Relaxed surfaces of HgCd7Te8 (F-43m)

Miller indices refer to the conventional cell with roughly a = 13.3 Å. A slab's termination, or an adsorbate's site, needn't be the most stable one. Unless it was free, the lattice is the bulk crystal's, which may come from another functional.

A (110) slab (35 Cd, 5 Hg and 40 Te atoms), relaxed in r2SCAN+rVV10 with the first 32 atoms held:
80
Lattice="9.2215 0 0 0 13.0411 0 0 0 35.1346" pbc="T T F"
Te 0 1.635 14.1
Te 4.611 1.63 14.106
Cd 2.308 3.26 14.109
Cd 6.913 3.26 14.109
Te 0 8.15 14.107
Te 4.611 8.155 14.112
Cd 2.303 9.781 14.103
Cd 6.919 9.781 14.103
Hg 0 0 16.411
Cd 4.611 0.004 16.411
Te 2.305 4.891 16.411
Te 6.917 4.891 16.411
Cd 0 6.521 16.411
Cd 4.611 6.517 16.411
Te 2.312 11.407 16.411
Te 6.91 11.407 16.411
Te 0 1.635 18.723
Te 4.611 1.63 18.717
Cd 2.308 3.26 18.714
Cd 6.913 3.26 18.714
Te 0 8.15 18.716
Te 4.611 8.155 18.711
Cd 2.303 9.781 18.72
Cd 6.919 9.781 18.72
Cd 4.611 0 21.022
Te 2.299 4.886 21.022
Te 6.922 4.886 21.022
Cd 0 6.525 21.022
Hg 4.611 6.521 21.022
Te 2.306 11.411 21.022
Te 6.916 11.411 21.022
Cd 0 13.037 21.022
Te 2.309 4.735 6.963
Te 6.913 4.735 6.963
Te 2.309 11.251 6.971
Te 6.913 11.251 6.971
Cd 0 6.019 7.791
Cd 4.611 6.026 7.802
Hg 0 12.531 7.812
Cd 4.611 12.548 7.804
Cd 2.305 3.286 9.356
Cd 6.916 3.286 9.356
Cd 2.306 9.805 9.372
Cd 6.915 9.805 9.372
Te 0 8.163 9.545
Te 0 1.645 9.562
Te 4.611 1.645 9.557
Te 4.611 8.165 9.556
Te 2.294 4.844 11.761
Te 6.928 4.844 11.761
Cd 0 6.499 11.836
Te 2.306 11.373 11.764
Te 6.916 11.373 11.764
Cd 0 13.005 11.841
Cd 4.611 13.008 11.842
Hg 4.611 6.47 11.853
Cd 2.312 3.229 23.289
Cd 6.91 3.229 23.289
Cd 2.302 9.755 23.292
Cd 6.92 9.755 23.292
Te 0 1.601 23.355
Te 4.611 1.587 23.368
Te 0 8.112 23.365
Te 4.611 8.12 23.371
Te 2.305 4.899 25.577
Te 6.916 4.899 25.577
Te 2.293 11.43 25.576
Te 6.928 11.43 25.576
Cd 4.611 0.011 25.76
Hg 0 0.091 25.794
Cd 0 6.547 25.761
Cd 4.611 6.546 25.762
Cd 2.314 2.767 27.342
Cd 6.908 2.767 27.342
Cd 2.302 9.288 27.33
Cd 6.92 9.288 27.33
Te 0 1.495 28.202
Te 4.611 1.459 28.161
Te 0 7.99 28.161
Te 4.611 7.998 28.156
